Relaxed structures: Fm-3m NaCl(100) on Fm-3m Rb2Se(110)

6 cells of NaCl(100) on 2 of Rb2Se(110), with [011] along [001]; the film is strained by +1.8% and −4.0% in the plane and +0.6% along its normal. The learned potential PET-MAD placed the film on the substrate, for up to three pairs of terminations. DFT then relaxed up to 6 Å on each side of the interface, with the rest of the substrate held and the rest of the film rigid, and the same atoms of each slab alone.

The interface (42 Cl, 42 Na, 28 Rb and 14 Se atoms), relaxed in r2SCAN+rVV10:
126
Lattice="0 7.9927 0 -11.3034 0 0 0 0 50.4" pbc="T T F"
Rb -8.485 1.882 6.69
Rb -2.833 1.882 6.69
Rb -8.483 6.105 6.689
Rb -2.832 6.105 6.689
Se -5.664 7.99 6.897
Se -0.012 7.99 6.897
Se -8.485 3.995 9.446
Se -2.834 3.995 9.446
Rb -5.654 2.016 9.595
Rb -0.003 2.016 9.595
Rb -5.657 5.972 9.6
Rb -0.005 5.972 9.6
Se -5.652 0 12.376
Se 0 0 12.376
Rb -8.477 1.998 12.376
Rb -2.826 1.998 12.376
Rb -8.477 5.994 12.376
Rb -2.826 5.994 12.376
Rb -5.652 1.998 15.201
Rb 0 1.998 15.201
Se -8.477 3.996 15.201
Se -2.826 3.996 15.201
Rb -5.652 5.994 15.201
Rb 0 5.994 15.201
Se -5.652 0 18.027
Se 0 0 18.027
Rb -8.477 1.998 18.027
Rb -2.826 1.998 18.027
Rb -8.477 5.994 18.027
Rb -2.826 5.994 18.027
Rb -5.623 2 20.816
Rb -0.026 1.999 20.816
Se -8.476 3.974 20.807
Rb -5.621 5.949 20.801
Rb -0.027 5.95 20.802
Se -2.824 3.972 20.958
Rb -8.478 1.893 23.521
Rb -8.479 6.04 23.497
Se -11.277 7.957 23.504
Se -5.681 7.957 23.503
Rb -2.826 1.884 23.821
Rb -2.828 6.012 23.808
Na -10.543 7.874 26.341
Na -6.421 7.875 26.34
Cl -8.482 5.82 26.723
Cl -8.482 1.893 26.751
Cl -4.637 1.934 26.908
Cl -1.025 1.934 26.907
Cl -4.643 5.799 26.878
Cl -1.019 5.799 26.878
Na -10.393 3.859 27.038
Na -6.572 3.859 27.039
Na -2.832 7.864 27.134
Na -2.831 3.87 27.249
Na -8.483 1.804 29.639
Na -8.483 5.908 29.632
Cl -10.379 7.852 29.641
Cl -6.587 7.852 29.642
Na -4.742 1.846 29.735
Na -0.921 1.846 29.734
Cl -10.345 3.858 29.726
Cl -6.621 3.858 29.726
Na -4.744 5.868 29.73
Na -0.919 5.868 29.73
Cl -2.832 3.861 29.844
Cl -2.831 7.85 29.781
Cl -8.483 1.861 32.523
Cl -4.715 1.861 32.523
Cl -0.948 1.861 32.523
Na -10.367 3.859 32.523
Na -6.599 3.859 32.523
Na -2.832 3.859 32.523
Cl -8.483 5.857 32.523
Cl -4.715 5.857 32.523
Cl -0.948 5.857 32.523
Na -10.367 7.855 32.523
Na -6.599 7.855 32.523
Na -2.832 7.855 32.523
Na -8.483 1.861 35.316
Na -4.715 1.861 35.316
Na -0.948 1.861 35.316
Cl -10.367 3.859 35.316
Cl -6.599 3.859 35.316
Cl -2.832 3.859 35.316
Na -8.483 5.857 35.316
Na -4.715 5.857 35.316
Na -0.948 5.857 35.316
Cl -10.367 7.855 35.316
Cl -6.599 7.855 35.316
Cl -2.832 7.855 35.316
Cl -8.483 1.861 38.109
Cl -4.715 1.861 38.109
Cl -0.948 1.861 38.109
Na -10.367 3.859 38.109
Na -6.599 3.859 38.109
Na -2.832 3.859 38.109
Cl -8.483 5.857 38.109
Cl -4.715 5.857 38.109
Cl -0.948 5.857 38.109
Na -10.367 7.855 38.109
Na -6.599 7.855 38.109
Na -2.832 7.855 38.109
Na -8.472 1.864 40.917
Na -4.704 1.864 40.917
Na -0.936 1.864 40.917
Cl -10.363 3.858 40.887
Cl -6.595 3.858 40.887
Cl -2.827 3.858 40.887
Na -8.472 5.861 40.917
Na -4.704 5.861 40.917
Na -0.936 5.861 40.917
Cl -10.363 7.855 40.887
Cl -6.595 7.855 40.887
Cl -2.827 7.855 40.887
Na -10.363 3.857 43.635
Na -6.595 3.857 43.635
Na -2.828 3.857 43.635
Na -10.363 7.853 43.635
Na -6.595 7.853 43.635
Na -2.828 7.853 43.635
Cl -8.48 1.857 43.746
Cl -4.712 1.857 43.746
Cl -0.944 1.857 43.746
Cl -8.48 5.854 43.746
Cl -4.712 5.854 43.746
Cl -0.944 5.854 43.746

The strained slab of Fm-3m NaCl(100) alone (42 Cl and 42 Na atoms), relaxed in r2SCAN+rVV10:
84
Lattice="0 7.9927 0 -11.3034 0 0 0 0 30.24" pbc="T T F"
Cl -8.474 1.847 6.695
Cl -4.707 1.846 6.7
Cl -0.938 1.846 6.693
Cl -8.475 5.843 6.695
Cl -4.708 5.841 6.696
Cl -0.939 5.842 6.697
Na -10.357 3.846 6.807
Na -6.592 3.846 6.809
Na -2.824 3.844 6.809
Na -10.357 7.84 6.807
Na -6.591 7.841 6.808
Na -2.823 7.841 6.807
Na -8.481 1.846 9.51
Na -4.716 1.846 9.516
Na -0.946 1.848 9.506
Cl -10.365 3.844 9.548
Cl -2.829 3.846 9.547
Na -8.483 5.844 9.514
Na -4.713 5.842 9.511
Na -0.948 5.843 9.512
Cl -10.366 7.843 9.547
Cl -6.599 7.841 9.546
Cl -2.831 7.841 9.548
Cl -6.598 3.845 9.55
Cl -8.484 1.851 12.325
Cl -4.716 1.851 12.325
Cl -0.948 1.851 12.325
Na -10.367 3.849 12.325
Na -6.6 3.849 12.325
Na -2.832 3.849 12.325
Cl -8.484 5.847 12.325
Cl -4.716 5.847 12.325
Cl -0.948 5.847 12.325
Na -10.367 7.845 12.325
Na -6.6 7.845 12.325
Na -2.832 7.845 12.325
Na -8.484 1.851 15.118
Na -4.716 1.851 15.118
Na -0.948 1.851 15.118
Cl -10.367 3.849 15.118
Cl -6.6 3.849 15.118
Cl -2.832 3.849 15.118
Na -8.484 5.847 15.118
Na -4.716 5.847 15.118
Na -0.948 5.847 15.118
Cl -10.367 7.845 15.118
Cl -6.6 7.845 15.118
Cl -2.832 7.845 15.118
Cl -8.484 1.851 17.91
Cl -4.716 1.851 17.91
Cl -0.948 1.851 17.91
Na -10.367 3.849 17.91
Na -6.6 3.849 17.91
Na -2.832 3.849 17.91
Cl -8.484 5.847 17.91
Cl -4.716 5.847 17.91
Cl -0.948 5.847 17.91
Na -10.367 7.845 17.91
Na -6.6 7.845 17.91
Na -2.832 7.845 17.91
Na -8.473 1.854 20.719
Na -4.705 1.854 20.719
Na -0.937 1.854 20.719
Cl -10.363 3.848 20.689
Cl -6.596 3.848 20.689
Cl -2.828 3.848 20.689
Na -8.473 5.851 20.719
Na -4.705 5.851 20.719
Na -0.937 5.851 20.719
Cl -10.363 7.845 20.689
Cl -6.596 7.845 20.689
Cl -2.828 7.845 20.689
Na -10.364 3.847 23.437
Na -6.596 3.847 23.437
Na -2.828 3.847 23.437
Na -10.364 7.843 23.437
Na -6.596 7.843 23.437
Na -2.828 7.843 23.437
Cl -8.48 1.847 23.547
Cl -4.713 1.847 23.547
Cl -0.945 1.847 23.547
Cl -8.48 5.844 23.547
Cl -4.713 5.844 23.547
Cl -0.945 5.844 23.547
